Relaxed structures from a DFT study of these cases:
- an O vacancy with added F near the interface of amorphous Al2O3 on amorphous SiO2
- an O vacancy near the interface of amorphous Al2O3 on amorphous SiO2

They can include metastable forms and reference structures, such as a clean host or a free molecule. Learned potentials proposed many of the starting structures, and made any amorphous part.

A periodic cell (Al52FO148Si35, charge -1), relaxed in r2SCAN:
236
Lattice="11 0 0 0 11 0 0 0 24.3453" pbc="T T T"
Al 2.353 8.649 0.021
Al 5.32 0.947 0.143
Al 2.522 2.878 0.069
Si 7.151 7.425 0.144
O 2.894 6.174 0.176
O 4.177 8.627 0.245
O 1.048 1.949 0.324
Si 8.93 5.178 0.394
O 4.093 2.159 0.493
Al 6.011 4.807 0.521
O 2.518 10.34 0.655
Al 0.992 0.226 0.779
Al 10.529 2.825 0.82
O 9.424 1.576 1.145
O 7.665 4.371 1.095
O 6.09 6.554 1.069
Al 9.846 7.788 1.219
O 8.077 8.35 1.157
O 9.54 6.065 1.646
O 1.828 8.024 1.606
O 5.168 0.151 1.734
O 2.595 3.683 1.671
Al 2.346 6.333 1.829
Al 4.118 9.732 1.767
O 5.427 4.157 2.027
Al 4.148 3.008 2.152
O 10.9 3.578 2.372
Al 8.495 1.332 2.547
O 0.678 10.887 2.508
O 5.616 8.601 2.612
O 10.484 8.605 2.575
Al 7.327 9.162 2.709
Al 5.4 6.818 2.763
O 7.497 10.89 2.761
O 1.2 5.557 2.927
Al 1.287 9.19 2.882
Al 7.127 4.174 2.969
Al 10.307 5.177 3.021
O 3.675 6.499 3.04
O 7.073 2.326 3.079
Al 1.52 3.709 3.12
Al 5.91 0.895 3.248
O 3.094 9.778 3.216
O 4.435 2.003 3.56
O 8.745 4.416 3.695
O 6.375 5.744 3.803
Al 0.312 0.911 3.89
O 9.611 1.441 3.934
O 1.608 2.077 3.929
O 8.192 8.378 3.974
O 2.927 4.057 4.198
O 10.134 6.346 4.315
Al 10.126 8.086 4.286
O 0.957 8.558 4.5
Al 3.024 5.744 4.609
O 5.497 10.806 4.634
Al 3.8 10.284 4.743
Al 3.224 2.415 4.916
Al 9.389 2.513 5.356
O 10.804 3.546 5.401
Al 9.12 5.287 5.382
O 0.298 10.992 5.441
O 3.047 0.675 5.536
O 4.42 5.753 5.626
Al 6.202 6.053 5.674
Al 7.853 8.319 5.751
O 3.412 8.878 5.759
O 1.928 6.364 5.863
O 7.944 6.488 5.929
Al 1.8 8.1 5.946
O 9.745 8.671 5.948
O 8.317 3.729 6.063
O 7.861 10.148 6.103
Al 6.387 0.088 6.218
O 6.021 7.823 6.165
Al 9.638 10.491 6.352
Al 1.598 0.529 6.48
O 6.422 1.758 6.487
O 9.474 1.322 6.648
O 3.494 3.1 6.625
O 10.226 5.6 6.8
O 6.066 4.706 6.958
Al 4.628 8.546 6.995
Al 7.005 3.232 7.096
Al 0.001 4.04 7.069
Al 4.303 4.702 7.126
O 5.469 10.081 7.278
O 1.145 1.798 7.571
F 2.011 10.368 7.638
O 1.563 4.42 7.719
O 1.61 8.047 7.709
Al 1.782 6.204 7.848
O 3.62 6.113 8.125
Al 9.762 6.629 8.1
O 10.053 10.551 8.117
Al 2.509 2.997 8.228
Al 10.438 1.404 8.254
O 10.044 3.197 8.373
O 8.757 8.061 8.57
O 3.998 8.824 8.675
O 8.455 5.619 8.828
O 7.216 3.223 8.922
O 4.233 3.824 8.941
O 0.241 6.399 8.971
Al 2.287 9.16 9.033
Al 5.625 9.712 9.031
Al 8.884 9.733 9.165
O 7.27 10.456 9.286
Al 8.816 3.968 9.377
Al 7.599 7.016 9.462
O 6.186 8.033 9.729
O 4.995 0.227 9.789
O 2.065 2.63 9.918
Al 5.766 3.679 9.88
Al 3.895 5.592 9.853
O 10.81 1.109 10.098
O 2.294 10.674 10.117
O 2.148 5.342 10.162
O 5.735 5.397 10.301
Al 6.642 0.694 10.544
O 1.911 8.012 10.492
Al 0.773 6.527 10.655
Al 1.543 1.187 10.787
O 9.469 9.945 10.775
O 8.273 1.331 10.86
O 9.501 4.163 10.945
Si 9.622 0.492 11.119
Al 3.898 10.777 11.092
O 5.886 2.502 11.226
Al 1.819 3.902 11.236
O 4.102 6.852 11.201
O 7.808 6.857 11.201
Al 5.907 7.06 11.339
O 10.407 7.342 11.373
Si 3.011 7.948 11.732
O 3.782 9.292 11.947
O 3.404 3.879 11.954
O 5.92 10.866 11.96
O 3.032 0.915 12.139
O 0.957 2.455 12.146
O 0.967 5.265 12.245
Si 9.092 7.139 12.222
Si 9.042 4.326 12.476
O 10.187 0.702 12.624
O 7.458 4.057 12.558
Si 6.34 2.96 12.78
O 6.051 7.757 12.936
O 2.246 7.386 13.039
O 9.226 5.788 13.107
O 8.628 8.306 13.237
Si 10.803 2.065 13.255
O 9.784 3.275 13.433
Si 6.114 0.18 13.524
Si 3.624 3.809 13.532
O 6.837 1.644 13.588
Si 1.628 5.977 13.568
O 5.233 3.732 13.683
Si 3.212 0.922 13.771
Si 7.145 8.419 13.904
O 4.648 0.34 14.193
O 3.048 2.461 14.247
O 2.819 5.057 14.208
O 6.924 10.007 14.245
O 2.103 0.007 14.507
O 0.522 6.305 14.683
O 0.207 1.719 14.775
O 7.153 7.691 15.349
Si 1.008 0.567 15.563
O 0.074 10.384 16.105
Si 10.908 6.467 16.155
O 10.318 7.955 16.411
O 9.706 5.418 16.454
O 1.754 1.214 16.824
Si 6.848 7.803 16.916
O 1.095 6.203 17.212
O 5.362 7.225 17.193
Si 10.63 9.313 17.226
O 7.012 9.381 17.387
O 8.149 1.142 17.656
O 1.658 3.673 17.658
O 7.745 6.7 17.696
Si 8.809 5.497 17.809
O 3.165 8.264 17.861
O 8.189 3.982 18.017
Si 1.831 2.146 18.114
O 9.39 9.886 18.071
Si 7.928 10.541 18.121
Si 1.821 5.18 18.209
O 3.38 5.627 18.209
Si 4.176 7.05 18.241
O 0.713 9.012 18.372
Si 8.012 2.481 18.639
O 3.274 1.945 18.829
Si 2.194 8.955 18.945
O 9.761 6.042 19.011
O 0.727 1.653 19.22
O 2.677 10.445 19.247
O 6.527 2.259 19.28
O 7.279 10.729 19.605
O 1.113 5.201 19.68
O 4.681 7.209 19.787
Si 3.332 0.742 19.917
O 9.06 2.384 19.897
Si 6.346 0.924 20.206
O 4.834 0.411 20.275
Si 10.687 5.701 20.296
O 2.298 8.052 20.288
Si 0.797 1.357 20.828
Si 3.642 7.49 21.014
O 9.737 4.666 21.091
O 2.383 1.168 21.185
O 10.965 0.079 21.33
Si 9.594 3.096 21.269
O 0.013 6.799 21.405
O 0.1 2.586 21.603
O 6.69 1.289 21.704
O 3.374 6.18 21.894
O 4.299 8.648 21.933
O 9.933 8.947 22.176
O 8.597 2.791 22.498
Si 0.046 7.846 22.623
Si 10.145 10.48 22.611
O 8.718 0.189 22.846
Si 7.743 1.471 22.901
O 1.554 8.376 22.884
O 2.566 3.97 23.115
Si 3.458 5.301 23.253
Si 5.042 9.123 23.259
O 5.136 10.692 23.333
O 6.467 8.342 23.39
O 5.014 4.876 23.504
O 8.068 6.252 23.818
O 10.941 10.47 24.006
O 10.552 7.345 24.076
O 6.863 1.689 24.227
O 10.046 4.207 24.197

A periodic cell (Al52FO148Si35, charge -1), relaxed in r2SCAN:
236
Lattice="11 0 0 0 11 0 0 0 24.3453" pbc="T T T"
Al 5.326 0.947 0.148
Al 2.533 2.9 0.104
Si 7.144 7.462 0.146
Al 2.404 8.47 0.052
O 2.852 6.267 0.196
O 1.08 1.949 0.329
O 4.221 8.612 0.287
Si 8.918 5.183 0.371
O 4.144 2.222 0.468
Al 6.007 4.884 0.517
Al 1.005 0.179 0.63
O 2.504 10.248 0.616
Al 10.539 2.826 0.777
O 9.466 1.551 1.131
O 7.649 4.382 1.073
O 6.101 6.602 1.098
Al 9.804 7.797 1.226
O 8.057 8.383 1.165
O 9.533 6.067 1.623
O 2.62 3.665 1.743
O 1.873 7.99 1.694
O 5.075 0.196 1.75
Al 4.021 9.772 1.775
Al 2.352 6.293 1.907
O 5.409 4.26 2.025
Al 4.211 3.034 2.122
O 10.888 3.626 2.31
O 0.534 10.783 2.302
Al 8.37 1.366 2.417
O 10.474 8.541 2.592
O 5.571 8.607 2.668
Al 7.279 9.161 2.727
O 7.418 10.898 2.719
Al 5.391 6.823 2.811
O 6.992 2.364 2.948
Al 1.254 9.198 2.876
Al 7.122 4.204 2.954
Al 10.316 5.201 2.992
O 1.226 5.501 3.014
O 3.686 6.404 3.101
Al 5.879 0.904 3.235
Al 1.486 3.591 3.155
O 2.997 9.92 3.222
Al 10.997 0.801 3.599
O 4.522 2.141 3.591
O 8.75 4.433 3.675
O 1.288 1.935 3.799
O 9.386 1.479 3.867
O 6.382 5.747 3.853
O 8.175 8.363 3.961
O 10.119 6.33 4.321
Al 10.127 8.074 4.308
O 2.771 3.929 4.399
O 0.918 8.625 4.513
Al 2.975 5.676 4.671
O 5.388 10.912 4.651
Al 3.631 10.512 4.77
Al 3.69 2.56 5.139
O 0.112 0.105 5.256
Al 9.033 5.293 5.344
Al 9.337 2.388 5.41
O 2.919 0.981 5.47
O 10.977 3.068 5.59
Al 1.178 1.49 5.747
O 4.396 5.672 5.684
Al 6.168 6.077 5.722
Al 7.827 8.351 5.738
O 3.415 9.031 5.709
O 1.933 6.473 5.844
O 8.321 3.695 6.011
O 7.939 6.511 5.993
Al 1.823 8.251 5.95
O 9.712 8.63 5.966
O 7.864 10.188 5.985
O 5.987 7.859 6.106
Al 6.409 0.158 6.172
Al 9.658 10.469 6.347
O 6.359 1.859 6.365
O 9.377 1.259 6.736
O 10.204 5.385 6.718
O 3.668 3.156 6.799
Al 4.643 8.707 6.92
O 6.111 4.772 7.045
Al 7.017 3.263 7.121
Al 0.042 3.885 7.183
Al 4.348 4.775 7.309
O 5.564 10.156 7.273
O 1.121 1.911 7.516
F 1.938 10.485 7.572
O 1.601 4.457 7.716
Al 1.801 6.271 7.745
O 1.688 8.103 7.676
Al 9.688 6.556 7.926
O 10.074 10.473 8.108
Al 10.5 1.302 8.287
Al 2.51 3.003 8.289
O 3.566 6.096 8.264
O 10.017 3.107 8.436
O 8.735 8.006 8.519
O 4.045 8.884 8.599
O 8.467 5.565 8.818
O 0.21 6.48 8.769
O 7.196 3.209 8.943
Al 2.322 9.37 8.863
Al 5.67 9.691 9.027
O 4.208 3.845 9.079
Al 8.914 9.664 9.157
O 7.318 10.411 9.294
Al 8.822 3.92 9.428
Al 7.626 6.977 9.479
O 6.208 8.001 9.731
O 5.059 0.196 9.806
O 1.994 2.698 9.958
Al 5.767 3.681 9.958
Al 3.783 5.525 10.022
O 10.858 1.019 10.11
O 2.388 10.754 10.105
O 1.971 5.42 10.345
O 5.71 5.383 10.405
Al 0.749 6.747 10.412
O 1.905 8.146 10.368
Al 6.687 0.651 10.561
Al 1.592 1.197 10.801
O 9.499 9.866 10.77
O 8.325 1.278 10.851
O 9.578 4.154 10.958
Si 9.659 0.413 11.126
Al 3.949 10.776 11.116
O 5.925 2.458 11.244
O 7.83 6.817 11.212
O 4.066 6.905 11.185
Al 5.886 7.046 11.334
Al 1.717 3.908 11.367
O 10.421 7.252 11.364
Si 2.934 7.985 11.668
O 3.417 3.981 11.911
O 3.708 9.31 11.999
O 5.942 10.842 11.988
O 3.144 0.982 12.126
O 0.963 2.326 12.181
Si 9.107 7.085 12.236
O 7.511 4.04 12.499
Si 9.105 4.293 12.489
O 10.175 0.609 12.649
O 0.929 4.907 12.629
Si 6.405 2.943 12.776
O 2.079 7.308 12.86
O 6.064 7.756 12.926
O 9.26 5.752 13.144
O 8.648 8.266 13.243
Si 10.787 1.979 13.275
O 9.746 3.172 13.433
Si 6.149 0.188 13.546
Si 3.689 3.903 13.5
O 6.91 1.635 13.591
O 5.292 3.739 13.64
Si 1.654 5.923 13.623
Si 3.27 1.01 13.755
Si 7.157 8.406 13.901
O 4.697 0.423 14.223
O 3.072 2.557 14.203
O 3.014 5.199 14.224
O 6.944 9.994 14.257
O 2.156 0.072 14.466
O 0.177 1.672 14.807
O 0.644 6.37 14.799
O 7.146 7.688 15.357
Si 1.067 0.566 15.553
O 0.191 10.354 16.126
Si 10.942 6.5 16.22
O 9.751 5.427 16.5
O 10.296 7.97 16.458
O 1.834 1.248 16.786
Si 6.861 7.808 16.925
O 5.379 7.227 17.23
Si 10.642 9.334 17.243
O 1.084 6.268 17.338
O 7.022 9.387 17.403
O 8.105 1.171 17.647
O 1.69 3.714 17.613
O 7.772 6.718 17.709
Si 8.827 5.509 17.834
O 3.152 8.244 17.863
O 8.182 4 18.03
O 9.402 9.964 18.048
Si 1.862 2.188 18.067
Si 7.921 10.569 18.119
Si 1.83 5.189 18.251
O 3.391 5.628 18.27
Si 4.181 7.054 18.262
O 0.688 9.015 18.42
Si 7.986 2.501 18.638
O 3.279 1.984 18.837
Si 2.188 8.964 18.931
O 0.719 1.708 19.138
O 9.757 6.027 19.068
O 2.699 10.46 19.157
O 6.502 2.287 19.291
O 7.273 10.763 19.611
O 1.109 5.125 19.719
O 4.673 7.242 19.814
Si 3.319 0.744 19.881
O 9.03 2.374 19.9
Si 6.323 0.947 20.208
O 4.814 0.419 20.276
Si 10.69 5.65 20.334
O 2.29 8.103 20.305
Si 0.756 1.34 20.726
Si 3.624 7.521 21.025
O 10.848 0.067 21.095
O 2.325 1.111 21.132
O 9.719 4.628 21.129
Si 9.585 3.056 21.274
O 0.056 6.711 21.469
O 0.095 2.538 21.581
O 6.633 1.327 21.719
O 3.334 6.207 21.902
O 4.282 8.653 21.969
O 9.98 8.905 22.062
Si 10.123 10.462 22.425
O 8.625 2.708 22.525
Si 0.066 7.832 22.617
O 8.66 0.084 22.724
Si 7.739 1.398 22.88
O 1.573 8.33 22.913
O 2.525 4.032 23.189
Si 3.421 5.359 23.271
Si 5.034 9.136 23.282
O 5.101 10.705 23.345
O 6.474 8.375 23.383
O 4.977 4.949 23.528
O 8.047 6.273 23.819
O 10.985 10.582 23.761
O 10.521 7.417 24.081
O 10.025 4.21 24.163
O 6.925 1.572 24.263

A periodic cell (Al52FO148Si35, charge -1), relaxed in r2SCAN:
236
Lattice="11 0 0 0 11 0 0 0 24.3453" pbc="T T T"
Al 5.348 1.086 0.112
Al 2.493 3 0.111
O 4.041 8.806 0.079
Si 7.075 7.466 0.221
O 0.999 2.071 0.296
O 4.067 2.243 0.428
O 3.077 6.175 0.396
Si 8.865 5.239 0.452
Al 5.985 4.891 0.681
O 2.432 10.514 0.655
Al 0.88 0.366 0.797
Al 10.497 2.92 0.845
O 9.438 1.621 1.162
O 7.65 4.417 1.197
Al 9.799 7.862 1.184
O 8.036 8.457 1.151
O 6.137 6.614 1.286
O 1.928 8.156 1.611
O 5.131 0.369 1.742
O 9.498 6.155 1.672
Al 4.04 9.916 1.676
O 2.617 3.664 1.777
Al 2.498 6.504 1.997
O 5.43 4.088 2.103
Al 4.155 2.936 2.153
O 5.368 8.823 2.295
O 10.923 3.659 2.394
O 10.521 8.623 2.522
O 0.602 10.974 2.517
Al 8.492 1.343 2.55
Al 7.068 9.276 2.55
Al 1.348 9.343 2.833
O 7.467 10.925 2.789
O 1.227 5.668 2.918
Al 10.339 5.261 2.985
Al 7.098 4.183 3.072
Al 5.609 7.081 3.07
O 7.106 2.343 3.187
Al 1.536 3.789 3.189
O 3.06 10.005 3.174
Al 5.88 0.978 3.314
O 3.784 6.647 3.304
O 4.407 2.082 3.676
O 8.789 4.453 3.715
O 7.082 8.095 3.824
O 9.604 1.429 3.92
O 1.669 2.092 3.884
Al 0.336 0.978 3.951
O 6.32 5.6 4.004
Al 10.413 8.092 4.208
O 10.121 6.41 4.304
O 1.095 8.59 4.43
O 2.746 4.173 4.455
Al 3.764 10.342 4.731
O 5.468 10.873 4.681
Al 3.114 5.839 4.822
Al 3.132 2.427 5.007
O 9.305 9.065 5.073
Al 9.347 2.542 5.28
Al 9.064 5.353 5.343
O 10.894 3.327 5.387
O 0.259 10.986 5.447
Al 7.623 8.378 5.528
O 2.956 0.623 5.635
O 3.404 8.862 5.652
Al 6.21 5.989 5.841
O 4.431 5.645 5.903
O 8.313 3.772 6.029
O 7.985 6.6 5.973
Al 1.658 8.329 6.067
Al 9.473 10.573 6.146
O 2.058 6.602 6.173
O 5.947 7.76 6.235
Al 6.283 0.135 6.312
O 7.687 10.106 6.275
Al 1.568 0.171 6.615
O 9.346 1.349 6.583
F 10.893 7.973 6.615
O 6.396 1.787 6.655
O 3.513 3.003 6.726
O 10.268 5.469 6.701
Al 4.565 8.56 6.914
Al 10.977 3.924 6.997
Al 7.13 3.22 7.184
O 6.164 4.692 7.169
Al 4.394 4.53 7.344
O 5.314 10.101 7.294
O 1.704 9.582 7.451
O 1.221 1.489 7.704
O 1.513 4.227 7.735
Al 1.917 5.914 7.839
Al 9.967 6.8 7.778
O 10.004 10.526 7.934
Al 10.429 1.306 8.196
Al 2.494 2.803 8.261
O 10.098 3.094 8.328
O 3.571 5.819 8.419
O 8.853 8.074 8.432
O 0.55 6.759 8.64
O 3.967 8.645 8.612
O 8.792 5.671 8.809
O 7.403 3.267 8.997
O 4.302 3.576 9.032
Al 5.653 9.56 8.988
Al 8.896 9.722 9.02
Al 2.417 9.336 9.082
O 7.271 10.361 9.239
Al 9.014 4.009 9.372
Al 7.81 7.013 9.393
O 6.271 7.89 9.635
O 5.023 0.035 9.789
Al 5.876 3.596 9.882
O 1.977 2.674 9.97
O 10.809 0.989 10.071
O 2.413 10.783 10.068
Al 3.772 5.271 10.201
O 1.873 5.355 10.359
Al 0.79 6.754 10.387
O 1.938 8.146 10.393
Al 6.653 0.562 10.519
O 5.668 5.23 10.47
O 9.524 9.8 10.638
Al 1.542 1.178 10.771
O 8.284 1.141 10.891
O 9.82 4.092 10.914
Si 9.652 0.325 11.091
O 5.934 2.333 11.144
O 7.856 6.727 11.135
O 4.078 6.829 11.175
Al 5.931 6.922 11.236
Al 4.023 10.756 11.195
O 10.415 7.177 11.285
Al 1.618 3.851 11.372
Si 2.987 7.913 11.69
O 3.41 4.031 11.79
O 3.695 9.269 12.009
O 5.859 10.823 11.981
O 3.153 0.954 12.132
O 0.951 2.247 12.182
O 7.609 3.915 12.237
Si 9.111 7 12.182
Si 9.194 4.202 12.401
O 10.201 0.489 12.613
Si 6.476 2.875 12.632
O 0.966 4.792 12.737
O 2.048 7.242 12.806
O 6.093 7.7 12.818
O 9.276 5.659 13.078
O 8.659 8.181 13.188
Si 10.772 1.868 13.266
O 9.725 3.062 13.387
O 5.376 3.747 13.443
Si 3.772 3.927 13.383
Si 6.158 0.168 13.531
O 6.941 1.603 13.525
Si 1.708 5.872 13.642
Si 3.303 1.03 13.756
Si 7.157 8.347 13.829
O 3.145 2.605 14.113
O 3.147 5.226 14.138
O 4.729 0.44 14.241
O 6.967 9.948 14.166
O 2.198 0.105 14.485
O 0.15 1.594 14.8
O 0.75 6.356 14.831
O 7.108 7.658 15.295
Si 1.094 0.552 15.579
Si 0.027 6.472 16.247
O 0.262 10.321 16.163
O 9.828 5.399 16.455
O 10.389 7.943 16.484
O 1.855 1.288 16.775
Si 6.895 7.776 16.883
O 5.43 7.179 17.239
Si 10.715 9.303 17.287
O 7.093 9.358 17.347
O 1.153 6.22 17.365
O 8.206 1.133 17.625
O 7.841 6.69 17.622
O 1.63 3.664 17.755
Si 8.883 5.474 17.778
O 8.236 3.969 17.944
O 3.197 8.157 17.864
Si 1.854 2.123 18.132
O 9.455 9.909 18.075
Si 7.979 10.536 18.102
Si 1.871 5.156 18.321
O 3.447 5.546 18.276
Si 4.236 6.978 18.279
O 0.767 9.013 18.462
Si 8.065 2.482 18.595
O 3.283 1.948 18.878
Si 2.279 8.916 18.948
O 9.8 5.985 19.018
O 2.859 10.392 19.14
O 0.747 1.49 19.16
O 6.571 2.268 19.214
O 7.295 10.741 19.571
O 1.162 5.196 19.787
O 4.738 7.162 19.821
Si 3.377 0.697 19.91
O 9.108 2.421 19.86
Si 6.395 0.964 20.181
O 4.883 0.476 20.326
Si 10.705 5.695 20.331
O 2.373 8.059 20.317
Si 0.802 1.304 20.789
Si 3.738 7.558 21.049
O 9.749 4.675 21.142
O 2.363 0.999 21.16
Si 9.693 3.09 21.235
O 10.825 0.176 21.377
O 0.25 2.666 21.443
O 10.996 6.842 21.393
O 6.793 1.401 21.648
O 4.404 8.831 21.793
O 3.486 6.363 22.078
O 9.901 8.973 22.167
O 8.828 2.66 22.519
Si 0.018 7.881 22.613
Si 10.066 10.493 22.649
O 8.6 0.093 22.945
Si 7.784 1.484 22.905
O 1.512 8.445 22.866
O 2.594 4.129 23.188
Si 5.036 9.232 23.203
O 5.255 10.789 23.338
Si 3.554 5.408 23.391
O 6.375 8.331 23.44
O 5.108 4.95 23.583
O 7.999 6.304 23.884
O 10.9 10.503 24.025
O 10.531 7.386 24.067
O 6.892 1.82 24.197
O 9.983 4.288 24.235
Al 2.265 8.841 24.336

A periodic cell (Al52FO148Si35, net moment 1 μB), relaxed in r2SCAN:
236
Lattice="11 0 0 0 11 0 0 0 24.3453" pbc="T T T"
Si 7.082 7.388 0.132
Al 2.382 8.379 0.059
Al 5.261 1.007 0.167
Al 2.47 2.984 0.184
O 2.863 6.3 0.203
O 4.202 8.603 0.266
O 1.068 1.967 0.43
Si 8.899 5.147 0.404
O 4.016 2.209 0.591
Al 6.006 4.785 0.569
O 2.469 10.197 0.676
Al 1.018 0.201 0.766
Al 10.51 2.81 0.853
O 9.354 1.602 1.127
O 6.061 6.535 1.124
Al 9.788 7.767 1.126
O 8.022 8.337 1.111
O 7.655 4.348 1.159
O 9.498 6.06 1.651
O 1.833 7.919 1.694
Al 4.03 9.771 1.714
O 5.103 0.191 1.758
O 2.594 3.871 1.79
Al 2.345 6.217 1.936
O 5.426 4.157 2.094
Al 4.109 3.053 2.231
O 10.889 3.59 2.392
O 10.441 8.637 2.435
Al 8.47 1.306 2.534
O 0.658 10.882 2.498
O 5.569 8.592 2.637
Al 7.253 9.175 2.615
O 7.443 10.89 2.738
Al 5.381 6.811 2.829
Al 1.297 9.195 2.827
Al 7.114 4.151 3.006
Al 10.283 5.188 3.028
O 7.069 2.312 3.14
O 1.126 5.579 3.06
O 3.667 6.435 3.174
O 3.058 9.815 3.192
Al 5.863 0.919 3.259
Al 1.443 3.732 3.287
O 4.408 2.068 3.648
O 8.76 4.344 3.755
Al 0.348 0.901 3.897
O 9.617 1.405 3.899
O 1.672 2.033 3.869
O 6.379 5.725 3.888
O 8.102 8.374 3.899
Al 10.091 8.118 4.084
O 10.004 6.408 4.282
O 0.887 8.547 4.428
O 2.762 4.103 4.454
Al 3.754 10.29 4.711
O 5.444 10.861 4.655
Al 3.012 5.799 4.802
Al 3.159 2.381 5.01
Al 9.382 2.646 5.174
O 10.92 3.503 5.267
Al 9.057 5.382 5.401
O 0.275 0.014 5.452
O 2.978 0.596 5.617
O 9.555 8.986 5.572
Al 6.178 6.032 5.745
Al 7.67 8.383 5.65
O 3.354 8.842 5.655
O 4.407 5.694 5.817
O 7.934 6.602 6.016
O 5.934 7.848 6.003
Al 1.587 8.323 6.025
O 8.374 3.812 6.077
O 7.782 10.214 6.067
Al 6.305 0.167 6.23
O 2.011 6.591 6.156
Al 9.549 10.754 6.237
Al 1.591 0.184 6.62
O 9.464 1.503 6.559
O 6.447 1.803 6.609
O 3.554 2.991 6.709
O 10.275 5.529 6.727
F 10.925 7.993 6.77
Al 4.578 8.577 6.867
Al -0.001 3.973 6.952
O 6.149 4.706 7.052
Al 7.141 3.252 7.16
O 5.454 10.061 7.247
Al 4.394 4.558 7.291
O 1.695 9.603 7.443
O 1.261 1.524 7.689
O 1.554 4.241 7.683
Al 1.927 5.932 7.855
Al 9.987 6.808 7.865
O 9.982 10.653 7.992
Al 10.496 1.406 8.257
Al 2.533 2.828 8.259
O 10.158 3.179 8.341
O 3.605 5.865 8.369
O 8.856 8.127 8.435
O 3.991 8.708 8.562
O 0.566 6.744 8.69
O 8.787 5.718 8.823
O 7.409 3.321 8.963
O 4.322 3.622 9.002
Al 5.676 9.59 8.977
Al 2.432 9.37 9.066
Al 8.929 9.765 9.073
O 7.296 10.38 9.242
Al 9.026 4.052 9.37
Al 7.81 7.059 9.402
O 6.267 7.916 9.605
O 5.046 0.075 9.76
Al 5.89 3.633 9.871
O 2.012 2.697 9.964
O 10.857 1.048 10.098
O 2.443 10.817 10.05
Al 3.803 5.312 10.174
O 1.924 5.376 10.318
O 5.692 5.272 10.442
Al 0.829 6.771 10.436
O 1.969 8.175 10.374
Al 6.676 0.605 10.507
O 9.571 9.853 10.672
Al 1.598 1.21 10.806
O 8.314 1.189 10.851
O 9.826 4.137 10.909
Si 9.684 0.388 11.105
O 5.953 2.374 11.13
O 7.861 6.787 11.135
O 4.096 6.863 11.159
Al 5.942 6.959 11.236
Al 4.052 10.795 11.181
O 10.421 7.223 11.272
Al 1.654 3.883 11.356
Si 3.012 7.954 11.678
O 3.439 4.065 11.778
O 3.727 9.305 11.991
O 5.873 10.871 11.962
O 3.145 0.97 12.129
O 0.98 2.301 12.193
O 7.625 3.957 12.225
Si 9.123 7.053 12.182
Si 9.209 4.253 12.399
O 10.208 0.56 12.628
Si 6.491 2.921 12.626
O 0.97 4.864 12.674
O 2.049 7.282 12.777
O 6.096 7.752 12.801
O 9.282 5.711 13.072
O 8.665 8.232 13.183
Si 10.796 1.932 13.28
O 9.751 3.129 13.393
O 5.394 3.796 13.435
Si 3.788 3.972 13.375
Si 6.17 0.211 13.518
O 6.957 1.644 13.507
Si 1.703 5.913 13.623
Si 3.307 1.07 13.76
Si 7.16 8.39 13.821
O 3.162 2.649 14.099
O 3.14 5.267 14.118
O 4.74 0.482 14.219
O 6.974 9.991 14.153
O 2.214 0.163 14.519
O 0.165 1.645 14.812
O 0.722 6.373 14.802
O 7.093 7.684 15.273
Si 1.082 0.582 15.599
O 0.256 10.318 16.121
Si 10.976 6.492 16.213
O 9.789 5.404 16.434
O 10.318 7.959 16.426
O 1.775 1.296 16.845
Si 6.872 7.808 16.86
O 5.391 7.256 17.218
Si 10.673 9.31 17.238
O 1.109 6.276 17.334
O 7.075 9.387 17.314
O 8.148 1.166 17.628
O 7.793 6.698 17.595
O 1.688 3.734 17.689
Si 8.831 5.477 17.752
O 8.168 3.981 17.942
O 3.199 8.311 17.897
O 9.434 9.958 18.026
Si 7.949 10.561 18.08
Si 1.834 2.208 18.151
Si 1.852 5.224 18.284
O 3.41 5.673 18.273
Si 4.21 7.095 18.274
O 0.7 8.966 18.42
Si 7.996 2.501 18.611
O 3.266 1.981 18.877
O 9.749 5.98 18.992
Si 2.19 8.967 18.971
O 0.71 1.719 19.237
O 6.513 2.258 19.256
O 2.614 10.478 19.262
O 7.264 10.729 19.553
O 1.128 5.209 19.746
O 4.718 7.258 19.823
Si 3.304 0.755 19.94
O 9.038 2.453 19.879
Si 6.325 0.915 20.168
O 4.812 0.394 20.253
Si 10.675 5.717 20.291
O 2.309 8.06 20.31
Si 0.761 1.369 20.836
Si 3.659 7.527 21.03
O 9.762 4.701 21.147
O 2.348 1.179 21.207
O 10.919 0.074 21.285
Si 9.557 3.131 21.273
O 10.953 6.902 21.316
O 0.035 2.562 21.647
O 6.654 1.267 21.677
O 3.406 6.223 21.936
O 4.258 8.711 21.951
O 9.874 8.987 22.236
O 8.505 2.859 22.469
Si 10.994 7.863 22.599
Si 10.109 10.534 22.601
O 8.691 0.262 22.854
Si 7.683 1.521 22.878
O 1.499 8.343 22.936
O 2.486 4.064 23.221
Si 3.432 5.358 23.297
Si 5.022 9.143 23.275
O 6.423 8.306 23.365
O 5.12 10.709 23.401
O 4.958 4.876 23.593
O 7.981 6.184 23.835
O 10.471 7.252 24.006
O 10.927 10.566 23.975
O 6.778 1.774 24.195
O 10.022 4.182 24.219
